Relaxed point defects in TbIrSe3 (Pnma)

Each is one defect in a periodic cell, named by the atoms that it adds and removes. Nearby atoms may have rearranged, and its site needn't be the most stable one. Unless it was free, the lattice is the bulk crystal's, which may come from another functional.

One Se vacancy (Ir12Se35Tb12, charge +2), relaxed in r2SCAN+rVV10:
59
Lattice="-7.2291 0 6.2217 0 -9.2637 6.2217 7.2291 9.2637 6.2217" pbc="T T T"
Ir -0.019 -0.056 3.167
Se 0.368 -2.325 4.102
Se 2.286 0.472 4.088
Se 2.281 4.204 4.086
Se -3.215 -2.407 5.122
Se -1.261 -5.085 5.25
Se -1.443 0.573 5.22
Tb 0.802 2.312 5.808
Ir 3.583 -0.026 6.228
Ir 3.611 4.652 6.232
Ir -3.557 -0.31 6.271
Tb -0.887 -2.308 6.66
Tb 6.392 6.97 6.657
Se 1.252 -0.489 7.144
Se 3.261 2.315 7.143
Se 1.227 5.02 7.085
Se 1.29 -4.234 7.185
Se -5.912 -0.395 7.162
Se -2.318 -4.1 8.354
Se -2.399 -0.35 8.437
Se -0.43 2.32 8.397
Se 4.97 5.041 8.393
Se 4.891 8.778 8.38
Se -0.128 -6.95 8.464
Tb 2.755 6.853 8.773
Tb -4.502 -2.293 8.873
Tb 2.74 -2.301 8.925
Ir -7.123 -4.606 9.346
Ir -0.048 -0.03 9.306
Ir -0.011 4.678 9.284
Ir -0.041 -4.585 9.41
Tb -2.711 -6.932 9.533
Tb 4.484 2.303 9.72
Tb -2.793 2.344 9.871
Se 2.303 0.446 10.244
Se 2.292 4.134 10.234
Se 0.322 -2.296 10.317
Se 0.411 6.942 10.276
Se -4.853 -8.743 10.42
Se -4.863 -5.122 10.435
Se -3.218 -2.215 11.429
Se -1.467 -5.187 11.472
Se 3.977 -2.331 11.508
Se -1.316 0.481 11.505
Se 5.956 0.468 11.466
Se -1.284 4.187 11.493
Tb -6.431 -6.972 12.012
Tb 0.848 2.303 12.004
Ir 3.628 -0.038 12.397
Ir 3.605 4.673 12.367
Ir -3.588 -4.322 12.536
Tb -0.863 -2.318 12.926
Se 3.307 2.314 13.256
Se 1.323 -0.475 13.365
Se 1.328 5.111 13.362
Se -2.283 -0.476 14.63
Se -2.386 -4.257 14.678
Se -0.245 2.308 14.658
Ir 0.124 -0.033 15.568

One Se vacancy (Ir12Se35Tb12, charge -2), loosely relaxed in r2SCAN+rVV10:
59
Lattice="-7.2291 0 6.2217 0 -9.2637 6.2217 7.2291 9.2637 6.2217" pbc="T T T"
Ir 0.013 -4.496 3.086
Ir 0.001 0.099 3.288
Se 0.366 -2.194 4.148
Se 2.248 3.935 4.094
Se -1.324 -5.201 5.186
Se -3.246 -2.312 5.345
Se -1.363 0.449 5.366
Tb 0.816 2.124 5.708
Ir 3.629 4.638 6.131
Ir -3.58 -4.608 6.234
Ir -3.661 -0.01 6.31
Tb 6.32 6.961 6.674
Tb -0.861 -2.2 6.775
Se 1.302 -0.392 6.952
Se 3.271 2.308 7.051
Se 1.323 5.159 7.129
Se 1.319 -4.062 7.158
Se -3.969 2.343 7.179
Se -5.929 -0.471 7.406
Se -0.402 2.363 8.318
Se 4.853 8.794 8.282
Se -0.269 -6.941 8.432
Se -2.301 -4.198 8.393
Se 4.879 5.045 8.373
Se -2.509 -0.403 8.528
Tb 2.836 -2.072 8.765
Tb -4.53 -2.466 8.899
Tb 2.764 6.961 8.934
Ir -0.053 0.004 9.213
Ir 0.05 -4.596 9.284
Ir 0.001 4.691 9.286
Tb 4.473 2.217 9.648
Tb -2.703 -6.98 9.731
Tb -2.758 2.26 9.803
Se 2.255 0.481 10.146
Se 0.396 -2.285 10.174
Se -4.81 -8.84 10.336
Se -4.956 -5.174 10.316
Se 2.295 4.1 10.301
Se 0.373 6.977 10.335
Se -3.312 -2.279 11.443
Se 3.941 -2.321 11.414
Se -1.285 4.125 11.435
Se -1.266 -5.108 11.476
Se -1.281 0.443 11.467
Se 5.92 0.41 11.6
Tb -6.377 -7.058 12.012
Tb 0.885 2.25 12.059
Ir -3.599 -4.604 12.417
Ir 3.494 -0.023 12.367
Ir -3.565 -0.024 12.46
Tb -0.882 -2.323 12.782
Se 1.254 5.049 13.315
Se 3.31 2.297 13.369
Se 1.271 -0.498 13.455
Se -2.361 -4.131 14.611
Se -2.115 -0.436 14.628
Se -0.257 2.373 14.69
Ir 0.056 0.07 15.737

One Se vacancy (Ir12Se35Tb12, charge +1, atomic moments summing to 0.7 μB), loosely relaxed in r2SCAN+rVV10:
59
Lattice="-7.2291 0 6.2217 0 -9.2637 6.2217 7.2291 9.2637 6.2217" pbc="T T T"
Ir -0.029 -0.046 3.183
Se 0.378 -2.324 4.093
Se 2.291 0.48 4.073
Se 2.292 4.215 4.082
Se -3.222 -2.411 5.149
Se -1.445 0.586 5.23
Se -1.245 -5.095 5.253
Tb 0.816 2.318 5.788
Ir 3.592 0.01 6.212
Ir 3.606 4.66 6.241
Ir -3.575 -0.264 6.26
Tb -0.898 -2.29 6.654
Tb 6.4 6.964 6.657
Se 1.266 -0.491 7.142
Se 1.222 5.031 7.09
Se 1.275 -4.226 7.201
Se -5.924 -0.396 7.169
Se 3.252 2.331 7.155
Se -2.313 -4.101 8.349
Se -2.389 -0.343 8.429
Se -0.405 2.316 8.383
Se 4.971 5.05 8.396
Se 4.894 8.766 8.386
Se -0.144 -6.952 8.475
Tb 2.76 6.852 8.796
Tb -4.487 -2.276 8.867
Tb 2.747 -2.318 8.91
Ir -7.124 -4.606 9.336
Ir -0.035 -0.026 9.305
Ir -0.006 4.668 9.291
Ir -0.052 -4.608 9.431
Tb -2.728 -6.937 9.563
Tb 4.493 2.306 9.728
Tb -2.784 2.333 9.802
Se 2.313 0.444 10.248
Se 2.303 4.134 10.227
Se 0.324 -2.303 10.312
Se 0.402 6.944 10.268
Se -4.879 -8.718 10.414
Se -4.874 -5.143 10.437
Se -3.243 -2.218 11.449
Se -1.479 -5.214 11.487
Se 3.993 -2.327 11.491
Se -1.312 0.494 11.496
Se 5.964 0.473 11.474
Se -1.296 4.165 11.49
Tb 0.852 2.307 11.995
Tb -6.389 -6.958 12.061
Ir 3.628 -0.038 12.404
Ir 3.626 4.629 12.361
Ir -3.6 -4.36 12.535
Tb -0.887 -2.32 12.913
Se 3.298 2.299 13.274
Se 1.319 -0.49 13.366
Se 1.341 5.111 13.363
Se -2.291 -0.471 14.62
Se -0.262 2.309 14.636
Se -2.382 -4.262 14.681
Ir 0.105 -0.031 15.556

One Se vacancy (Ir12Se35Tb12, charge -1, atomic moments summing to 0.9 μB), loosely relaxed in r2SCAN+rVV10:
59
Lattice="-7.2291 0 6.2217 0 -9.2637 6.2217 7.2291 9.2637 6.2217" pbc="T T T"
Ir 0.021 -4.5 3.086
Ir 0.016 0.094 3.265
Se 0.383 -2.198 4.144
Se 2.256 3.951 4.091
Se -1.319 -5.179 5.188
Se -3.253 -2.3 5.329
Se -1.328 0.432 5.36
Tb 0.803 2.175 5.736
Ir 3.647 4.635 6.145
Ir -3.576 -4.598 6.234
Ir -3.656 0.017 6.267
Tb 6.342 6.961 6.663
Tb -0.871 -2.212 6.76
Se 1.313 -0.398 7.009
Se 1.291 -4.098 7.143
Se 3.281 2.305 7.067
Se 1.313 5.103 7.111
Se -3.971 2.351 7.164
Se -5.913 -0.467 7.379
Se -0.367 2.365 8.342
Se 4.866 8.771 8.3
Se -0.277 -6.935 8.443
Se -2.3 -4.197 8.398
Se 4.89 5.052 8.377
Se -2.504 -0.384 8.503
Tb 2.795 -2.164 8.803
Tb -4.522 -2.457 8.886
Tb 2.759 6.945 8.91
Ir -0.044 0.011 9.243
Ir 0.046 -4.591 9.292
Ir 0.007 4.703 9.289
Tb -2.719 -6.994 9.742
Tb 4.47 2.256 9.673
Tb -2.732 2.316 9.769
Se 0.377 -2.282 10.2
Se 2.28 0.465 10.168
Se -4.847 -8.848 10.297
Se -4.954 -5.172 10.318
Se 2.299 4.123 10.299
Se 0.366 6.991 10.309
Se 3.94 -2.324 11.438
Se -1.289 -5.118 11.475
Se -3.31 -2.28 11.453
Se -1.295 0.494 11.458
Se -1.265 4.158 11.45
Se 5.909 0.427 11.582
Tb -6.386 -7.042 12.019
Tb 0.892 2.264 12.045
Ir -3.61 -4.593 12.429
Ir 3.504 -0.031 12.403
Ir -3.533 -0.036 12.497
Tb -0.879 -2.379 12.785
Se 1.267 5.052 13.319
Se 1.251 -0.505 13.436
Se 3.305 2.302 13.38
Se -2.362 -4.164 14.628
Se -2.151 -0.516 14.62
Se -0.282 2.382 14.661
Ir 0.019 0.081 15.679

One Tb vacancy (Ir12Se36Tb11, charge -3), loosely relaxed in r2SCAN+rVV10:
59
Lattice="-7.2291 0 6.2217 0 -9.2637 6.2217 7.2291 9.2637 6.2217" pbc="T T T"
Ir -0.009 -0.004 3.144
Se 2.339 0.346 3.977
Se 2.3 4.185 4.012
Se 0.326 -2.329 4.063
Se -1.35 -5.137 5.273
Se -3.223 -2.33 5.317
Se -1.183 0.559 5.339
Ir 3.547 0.059 6.147
Ir -3.53 -0.012 6.2
Ir 3.52 4.533 6.163
Ir -3.637 -4.636 6.263
Tb -0.815 -2.275 6.693
Tb 6.365 7.014 6.672
Se 1.283 -4.237 7.144
Se -5.927 -0.453 7.147
Se -3.928 2.309 7.116
Se 2.984 2.294 7.054
Se 1.438 -0.697 7.263
Se 1.419 5.289 7.28
Se -0.351 2.302 8.277
Se 4.902 5.144 8.328
Se -0.322 -6.962 8.412
Se -2.307 -4.125 8.39
Se -2.312 -0.401 8.39
Se 4.898 8.843 8.429
Tb -4.472 -2.294 8.907
Tb 2.804 -2.464 9
Tb 2.757 7.074 9.002
Ir 0.029 0.024 9.27
Ir 0.021 4.577 9.291
Ir -0.014 -4.661 9.365
Ir 7.178 4.623 9.354
Tb 4.413 2.331 9.525
Tb -2.688 -6.918 9.842
Tb -2.764 2.31 9.782
Se -4.911 -8.752 10.288
Se -4.905 -5.086 10.264
Se 0.319 -2.311 10.252
Se 2.332 0.49 10.283
Se 2.332 4.182 10.279
Se 0.284 6.944 10.271
Se -3.256 -2.311 11.482
Se -1.295 0.477 11.475
Se 5.858 0.559 11.464
Se -1.303 4.184 11.498
Se -1.173 -5.164 11.574
Se 3.939 -2.325 11.577
Tb -6.389 -6.938 12.019
Tb 0.862 2.331 11.969
Ir -3.542 -4.639 12.402
Ir 3.585 0.003 12.493
Tb -0.857 -2.394 12.848
Se 1.238 -0.432 13.38
Se 3.246 2.32 13.437
Se 1.251 5.108 13.396
Se -2.317 -0.532 14.544
Se -2.291 -4.267 14.598
Se -0.325 2.316 14.586
Ir -0.03 0.011 15.564

One Tb vacancy (Ir12Se36Tb11, charge -2, atomic moments summing to 0.8 μB), loosely relaxed in r2SCAN+rVV10:
59
Lattice="-7.2291 0 6.2217 0 -9.2637 6.2217 7.2291 9.2637 6.2217" pbc="T T T"
Ir -0.003 -0.005 3.131
Se 2.334 0.37 3.953
Se 2.296 4.155 4.009
Se 0.32 -2.332 4.051
Se -1.34 -5.119 5.299
Se -3.227 -2.339 5.32
Se -1.173 0.55 5.334
Ir 3.511 0.099 6.122
Ir -3.529 -0.012 6.183
Ir 3.499 4.489 6.163
Ir -3.644 -4.649 6.269
Tb -0.815 -2.265 6.685
Tb 6.368 7.017 6.689
Se 1.282 -4.232 7.141
Se -5.921 -0.45 7.136
Se -3.914 2.32 7.073
Se 3.14 2.289 7.078
Se 1.45 -0.708 7.272
Se 1.426 5.292 7.29
Se -0.224 2.303 8.225
Se 4.89 5.145 8.334
Se -0.335 -6.963 8.404
Se -2.305 -4.12 8.391
Se -2.312 -0.386 8.377
Se 4.89 8.854 8.455
Tb -4.475 -2.291 8.901
Tb 2.807 -2.486 9.016
Tb 2.753 7.086 9.019
Ir 0.028 0.045 9.264
Ir 0.02 4.556 9.285
Ir -0.012 -4.671 9.364
Ir 7.165 4.613 9.354
Tb -2.727 2.313 9.696
Tb 4.429 2.339 9.677
Tb -2.696 -6.919 9.849
Se 0.309 -2.309 10.238
Se -4.933 -8.749 10.281
Se -4.911 -5.07 10.254
Se 2.33 0.48 10.303
Se 2.327 4.194 10.285
Se 0.263 6.937 10.266
Se -3.259 -2.282 11.477
Se -1.298 0.477 11.457
Se 5.858 0.537 11.49
Se -1.305 4.18 11.489
Se -1.181 -5.15 11.568
Se 3.924 -2.351 11.601
Tb -6.394 -6.932 12.018
Tb 0.857 2.331 11.981
Ir -3.556 -4.613 12.395
Ir 3.577 -0.013 12.517
Tb -0.857 -2.391 12.844
Se 1.217 -0.423 13.381
Se 3.238 2.311 13.448
Se 1.241 5.095 13.4
Se -2.339 -0.538 14.541
Se -2.288 -4.276 14.586
Se -0.375 2.311 14.588
Ir -0.057 0.008 15.56

One Ir vacancy (Ir11Se36Tb12, charge -3), loosely relaxed in r2SCAN+rVV10:
59
Lattice="-7.2291 0 6.2217 0 -9.2637 6.2217 7.2291 9.2637 6.2217" pbc="T T T"
Se 0.126 -2.371 3.744
Se 2.259 4.192 4.09
Se 2.344 0.413 4.178
Se -3.334 -2.321 5.241
Se -1.375 0.374 5.16
Se -1.257 -5.143 5.286
Tb 0.744 2.213 5.667
Ir -3.614 -0.002 6.22
Ir 3.612 4.634 6.222
Tb -0.863 -2.253 6.436
Tb 6.486 7.05 6.769
Se 3.21 2.324 7.128
Se 1.264 5.093 7.147
Se 1.255 -4.117 7.157
Se 1.289 -0.457 7.159
Se -3.89 2.321 7.192
Se -5.855 -0.373 7.279
Se -2.334 -4.052 8.293
Se -0.411 2.344 8.339
Se 4.884 8.849 8.263
Se -2.308 -0.487 8.37
Se 4.97 5.074 8.351
Se -0.127 -6.898 8.695
Tb 2.795 6.982 8.832
Tb 2.717 -2.304 8.963
Tb -4.541 -2.212 8.952
Ir -0.066 -4.497 9.304
Ir -0.018 0.07 9.334
Ir -0.001 4.627 9.333
Tb -2.689 -7.051 9.708
Tb 4.509 2.306 9.699
Tb -2.799 2.283 9.829
Se 2.316 0.498 10.207
Se 2.345 4.173 10.203
Se -4.925 -8.771 10.296
Se 0.295 -2.222 10.3
Se 0.399 6.918 10.309
Se -4.891 -5.205 10.368
Se -1.365 -5.107 11.458
Se -3.313 -2.303 11.534
Se 4.025 -2.324 11.525
Se -1.273 0.517 11.525
Se 5.938 0.459 11.503
Se -1.268 4.17 11.52
Tb 0.904 2.323 11.975
Tb -6.367 -7.007 12.225
Ir 3.546 -0.011 12.399
Ir 3.605 4.598 12.365
Ir -3.606 -4.595 12.52
Ir -3.547 0.006 12.487
Tb -0.903 -2.32 12.909
Se 3.318 2.302 13.341
Se 1.27 -0.513 13.359
Se 1.364 5.106 13.428
Se -0.305 2.22 14.574
Se -2.344 -4.168 14.683
Se -2.318 -0.497 14.679
Ir 0.018 -0.068 15.549
Ir 0.065 4.489 15.582

One interstitial Se atom (Ir12Se37Tb12, charge -2, atomic moments summing to 1.8 μB), loosely relaxed in r2SCAN+rVV10:
61
Lattice="-7.2291 0 6.2217 0 -9.2637 6.2217 7.2291 9.2637 6.2217" pbc="T T T"
Ir -0.089 0.104 3.129
Se 2.25 0.337 3.93
Se 0.238 -2.243 4.037
Se 2.07 3.877 4.285
Se -1.184 -5.22 5.179
Se -3.211 -2.399 5.204
Se -1.477 0.658 5.198
Tb 0.711 2.223 6.016
Ir 3.477 0.13 6.123
Ir -3.413 -4.675 6.233
Ir 3.583 4.678 6.191
Ir -3.616 -0.152 6.27
Tb 6.367 6.7 6.53
Tb -0.925 -2.25 6.654
Se 1.191 -0.368 7.099
Se 1.262 -3.984 7.22
Se -5.981 -0.568 7.182
Se -4.007 2.152 7.175
Se 3.256 2.386 7.153
Se 1.352 5.13 7.219
Se 5.07 8.594 8.168
Se -0.343 -6.901 8.301
Se -2.276 -4.056 8.4
Se 4.854 4.985 8.379
Se -2.346 -0.461 8.456
Se -0.384 2.506 8.591
Tb 2.888 -2.034 8.656
Tb 2.875 7.009 8.757
Tb -4.542 -2.343 8.954
Ir -0.008 -4.628 9.305
Ir 0.003 0.131 9.308
Ir 0.423 4.686 9.59
Tb -2.704 -6.656 9.721
Tb 4.627 2.155 9.696
Tb -2.906 2.222 9.888
Se 0.508 -2.288 10.07
Se -4.632 -8.811 10.239
Se -5.062 -5.22 10.188
Se 2.388 0.408 10.173
Se 2.578 3.885 10.426
Se 0.783 7.074 10.491
Se 3.914 -2.316 11.408
Se 6.008 0.313 11.491
Se -1.297 0.481 11.469
Se -1.234 4.088 11.489
Se -1.326 -4.96 11.624
Se -3.429 -2.334 11.605
Tb -6.331 -7.184 11.92
Tb 0.923 2.252 11.974
Ir -3.844 -4.806 12.32
Ir 3.633 0.001 12.384
Tb -0.781 -2.131 12.472
Se 1.394 5.051 13.281
Se 1.341 -0.412 13.374
Se 3.369 2.28 13.378
Se -2.189 -0.285 14.385
Se -3.086 -4.559 14.594
Se -0.212 2.367 14.578
Se -1.281 -3.171 14.993
Ir 0.007 4.755 15.413
Ir 0.222 0.112 15.629

One interstitial Se atom (Ir12Se37Tb12, charge -1, atomic moments summing to 0.9 μB), loosely relaxed in r2SCAN+rVV10:
61
Lattice="-7.2291 0 6.2217 0 -9.2637 6.2217 7.2291 9.2637 6.2217" pbc="T T T"
Ir -0.082 0.096 3.119
Se 2.252 0.331 3.936
Se 0.248 -2.249 4.028
Se 2.084 3.882 4.287
Se -1.202 -5.219 5.183
Se -3.217 -2.383 5.215
Se -1.469 0.653 5.189
Tb 0.703 2.236 6.003
Ir 3.482 0.09 6.14
Ir -3.43 -4.658 6.246
Ir 3.622 4.666 6.202
Ir -3.616 -0.124 6.257
Tb 6.358 6.715 6.533
Tb -0.918 -2.244 6.642
Se 1.186 -0.355 7.087
Se 3.26 2.36 7.149
Se 1.255 -3.988 7.209
Se -5.98 -0.551 7.17
Se -4.018 2.182 7.155
Se 1.362 5.104 7.218
Se 5.061 8.604 8.171
Se -0.341 -6.904 8.304
Se -2.269 -4.048 8.403
Se -2.346 -0.434 8.446
Se 4.858 4.971 8.396
Se -0.383 2.502 8.587
Tb 2.877 -2.04 8.664
Tb 2.881 7.003 8.769
Tb -4.537 -2.335 8.926
Ir -0.004 -4.63 9.306
Ir 0.006 0.12 9.305
Ir 0.42 4.686 9.578
Tb -2.706 -6.654 9.722
Tb 4.62 2.153 9.701
Tb -2.906 2.22 9.868
Se 0.5 -2.292 10.068
Se -4.641 -8.813 10.232
Se -5.054 -5.195 10.182
Se 2.386 0.397 10.169
Se 2.563 3.872 10.445
Se 0.786 7.063 10.502
Se 3.902 -2.318 11.422
Se 6.008 0.306 11.501
Se -1.292 0.472 11.467
Se -1.242 4.067 11.492
Se -1.322 -4.946 11.624
Se -3.408 -2.332 11.57
Tb -6.348 -7.163 11.909
Tb 0.927 2.228 11.999
Ir -3.84 -4.77 12.319
Ir 3.629 0.01 12.379
Tb -0.773 -2.129 12.484
Se 1.379 5.047 13.282
Se 1.35 -0.424 13.385
Se 3.374 2.29 13.382
Se -2.183 -0.292 14.408
Se -3.086 -4.551 14.593
Se -0.214 2.357 14.589
Se -1.281 -3.169 14.998
Ir 0.005 4.744 15.419
Ir 0.212 0.097 15.634

One interstitial Se atom (Ir12Se37Tb12, charge -3, atomic moments summing to 0.9 μB), loosely relaxed in r2SCAN+rVV10:
61
Lattice="-7.2291 0 6.2217 0 -9.2637 6.2217 7.2291 9.2637 6.2217" pbc="T T T"
Ir -0.105 0.107 3.1
Se 2.231 0.344 3.894
Se 0.233 -2.237 4.034
Se 2.066 3.871 4.278
Se -1.182 -5.231 5.183
Se -3.201 -2.406 5.195
Se -1.462 0.654 5.199
Tb 0.721 2.222 6.027
Ir 3.446 0.138 6.098
Ir -3.412 -4.681 6.232
Ir 3.57 4.673 6.188
Ir -3.604 -0.154 6.272
Tb 6.36 6.68 6.529
Tb -0.925 -2.226 6.658
Se 1.182 -0.367 7.089
Se 1.262 -3.973 7.219
Se -5.984 -0.568 7.161
Se -4.019 2.155 7.167
Se 3.263 2.382 7.158
Se 1.348 5.136 7.218
Se 5.061 8.576 8.153
Se -0.35 -6.898 8.274
Se -2.275 -4.041 8.395
Se 4.842 4.973 8.38
Se -2.362 -0.443 8.471
Tb 2.904 -2.013 8.635
Se -0.383 2.505 8.596
Tb 2.867 7.015 8.752
Tb -4.545 -2.332 8.956
Ir -0.006 -4.627 9.299
Ir -0.002 0.117 9.301
Ir 0.432 4.701 9.589
Tb -2.684 -6.647 9.732
Tb 4.623 2.127 9.712
Tb -2.913 2.211 9.885
Se 0.52 -2.296 10.07
Se -4.575 -8.806 10.24
Se -5.051 -5.209 10.194
Se 2.381 0.398 10.173
Se 2.562 3.854 10.443
Se 0.803 7.078 10.516
Se 3.907 -2.321 11.405
Se 6.005 0.28 11.492
Se -1.295 0.472 11.459
Se -1.232 4.086 11.484
Se -1.322 -4.954 11.625
Se -3.43 -2.323 11.605
Tb -6.337 -7.212 11.891
Tb 0.912 2.234 12.007
Ir -3.845 -4.799 12.328
Ir 3.623 -0.001 12.377
Tb -0.774 -2.112 12.476
Se 1.394 5.051 13.295
Se 1.326 -0.401 13.385
Se 3.372 2.279 13.389
Se -2.202 -0.249 14.347
Se -3.084 -4.552 14.604
Se -0.199 2.355 14.621
Se -1.279 -3.15 14.995
Ir 0 4.752 15.427
Ir 0.274 0.114 15.691

One interstitial Tb atom (Ir12Se36Tb13, charge +3), loosely relaxed in r2SCAN+rVV10:
61
Lattice="-7.2291 0 6.2217 0 -9.2637 6.2217 7.2291 9.2637 6.2217" pbc="T T T"
Ir 0 0.022 2.99
Ir 0.012 -4.583 3.11
Se 0.312 -2.279 4.041
Se 2.303 0.395 4.027
Se 2.342 4.158 4.005
Se -1.311 0.443 5.144
Se -1.423 -5.085 5.188
Se -3.326 -2.204 5.297
Tb 1.097 2.292 5.747
Ir -3.832 0.091 6.186
Ir 3.666 4.669 6.179
Ir -3.626 -4.482 6.276
Tb -0.908 -2.178 6.64
Tb 6.325 6.94 6.698
Tb -1.946 2.295 7.024
Se 3.461 2.28 7.076
Se 1.338 4.988 7.135
Se 1.206 -4.079 7.15
Se -5.882 -0.726 7.247
Se 1.278 -0.424 7.154
Se -4.494 2.307 7.352
Se -0.406 -6.979 8.213
Se -2.24 -4.076 8.37
Se -2.343 -0.282 8.431
Se 4.885 5.04 8.397
Se 4.866 8.831 8.375
Se -0.015 2.284 8.829
Tb 2.77 -2.363 8.877
Tb 2.755 6.909 8.913
Tb -4.422 -2.386 8.991
Ir 0.023 -4.737 9.274
Ir 0.067 -0.163 9.409
Ir 0.105 4.758 9.375
Tb -2.783 -6.928 9.583
Tb 4.459 2.246 9.742
Se -4.942 -8.799 10.222
Se -4.905 -5.031 10.227
Se 0.379 -2.443 10.299
Se 2.371 0.337 10.265
Tb -2.763 2.243 10.258
Se 0.352 7.013 10.312
Se 2.335 4.183 10.386
Se -1.28 -5.066 11.421
Se 3.967 -2.316 11.479
Se 5.961 0.416 11.515
Se -1.202 4.255 11.522
Se -3.23 -2.404 11.582
Se -1.224 0.254 11.582
Tb -6.544 -6.839 11.711
Tb 0.853 2.235 11.994
Ir -3.621 -0.1 12.442
Ir 3.632 -0.019 12.411
Ir -3.801 -4.688 12.453
Tb -0.781 -2.423 12.955
Se 3.283 2.362 13.278
Se 1.337 -0.526 13.399
Se 1.258 5.034 13.368
Se -2.299 -0.565 14.598
Se -0.321 2.335 14.632
Se -2.315 -4.406 14.664
Ir -0.013 0.012 15.557

One interstitial Tb atom (Ir12Se36Tb13, charge +2, atomic moments summing to 0.9 μB), loosely relaxed in r2SCAN+rVV10:
61
Lattice="-7.2291 0 6.2217 0 -9.2637 6.2217 7.2291 9.2637 6.2217" pbc="T T T"
Ir -0.008 0.006 3.001
Se 0.299 -2.296 4.049
Se 2.297 0.395 4.039
Se 2.375 4.178 3.971
Se -1.329 0.46 5.147
Se -1.455 -5.12 5.159
Se -3.331 -2.2 5.31
Tb 1.078 2.338 5.705
Ir -3.833 0.097 6.208
Ir 3.665 4.669 6.151
Ir -3.616 -4.479 6.302
Tb -0.918 -2.155 6.654
Tb 6.315 6.943 6.691
Tb -1.955 2.326 7.024
Se 1.105 -4.115 7.131
Se 1.273 -0.406 7.138
Se 3.439 2.286 7.059
Se 1.351 4.982 7.14
Se -5.884 -0.735 7.262
Se -4.497 2.316 7.39
Se -0.403 -6.984 8.238
Se -2.225 -4.056 8.393
Se -2.354 -0.277 8.445
Se 4.888 5.054 8.378
Se 4.857 8.833 8.373
Tb 2.769 -2.409 8.811
Se -0.043 2.285 8.855
Tb 2.757 6.903 8.927
Tb -4.428 -2.406 9.008
Ir 0.048 -4.746 9.307
Ir -7.215 -4.598 9.314
Ir 0.073 -0.172 9.393
Ir 0.128 4.76 9.399
Tb -2.793 -6.897 9.593
Tb 4.47 2.229 9.708
Se -4.948 -8.771 10.244
Se -4.899 -5.028 10.227
Se 2.379 0.333 10.245
Se 0.404 -2.445 10.296
Tb -2.756 2.242 10.27
Se 0.36 7.018 10.321
Se 2.375 4.18 10.399
Se -1.245 -5.078 11.414
Se 3.973 -2.315 11.437
Se 5.972 0.43 11.51
Se -1.191 4.263 11.525
Se -3.257 -2.421 11.612
Se -1.216 0.244 11.578
Tb -6.536 -6.789 11.746
Tb 0.868 2.236 11.97
Ir -3.614 -0.101 12.444
Ir 3.638 -0.021 12.392
Ir -3.859 -4.664 12.524
Tb -0.778 -2.457 12.934
Se 3.289 2.354 13.281
Se 1.347 -0.547 13.401
Se 1.258 5.027 13.359
Se -2.286 -0.594 14.586
Se -0.317 2.329 14.6
Se -2.285 -4.402 14.652
Ir -0.007 0.016 15.555

One interstitial Ir atom (Ir13Se36Tb12, charge +3), loosely relaxed in r2SCAN+rVV10:
61
Lattice="-7.2291 0 6.2217 0 -9.2637 6.2217 7.2291 9.2637 6.2217" pbc="T T T"
Ir 0.075 0.043 3.081
Se 0.396 -2.32 4.047
Se 2.422 0.428 3.984
Se 2.361 4.183 4.063
Se -1.248 0.129 5.186
Se -1.372 -5.077 5.284
Se -3.349 -2.246 5.267
Tb 1.046 2.271 5.738
Ir -3.826 0.156 6.01
Ir -3.672 -4.528 6.281
Ir 3.579 4.683 6.263
Tb -0.884 -2.381 6.629
Tb 6.345 6.937 6.605
Ir -1.817 1.75 6.827
Se 3.37 2.342 7.143
Se 1.202 5.046 7.136
Se 1.171 -4.218 7.203
Se -5.858 -0.64 7.189
Se 1.3 -0.525 7.15
Se -4.105 2.422 7.284
Se -0.264 -6.968 8.32
Se -2.175 -0.292 8.295
Se -0.031 2.264 8.438
Se 4.939 5.095 8.418
Se 4.954 8.774 8.357
Se -2.268 -4.144 8.457
Tb 2.767 6.905 8.83
Tb -4.41 -2.358 8.959
Tb 2.701 -2.339 8.957
Ir -7.182 -4.654 9.396
Ir 0.036 -4.739 9.396
Ir 0.043 -0.096 9.394
Ir -0.032 4.603 9.373
Tb -2.735 -7.084 9.636
Tb 4.442 2.326 9.777
Tb -2.656 2.384 9.813
Se 0.345 6.924 10.237
Se -4.856 -5.046 10.315
Se 2.315 0.482 10.316
Se 2.308 4.235 10.307
Se 0.308 -2.409 10.383
Se 3.91 -2.276 11.53
Se 5.96 0.439 11.5
Se -1.281 0.482 11.517
Se -1.532 -5.388 11.6
Se -3.236 -2.311 11.576
Se -1.304 4.196 11.562
Tb -6.46 -6.869 11.816
Tb 0.861 2.35 12.068
Ir -3.616 0.002 12.425
Ir 3.637 0.049 12.44
Ir -3.753 -4.546 12.575
Tb -0.855 -2.211 13.011
Se 3.3 2.379 13.348
Se 1.309 -0.44 13.353
Se 1.26 5.074 13.427
Se -2.419 -0.392 14.648
Se -2.327 -4.118 14.679
Se -0.344 2.304 14.663
Ir -0.061 -0.048 15.51
Se 2.233 0.452 16.332
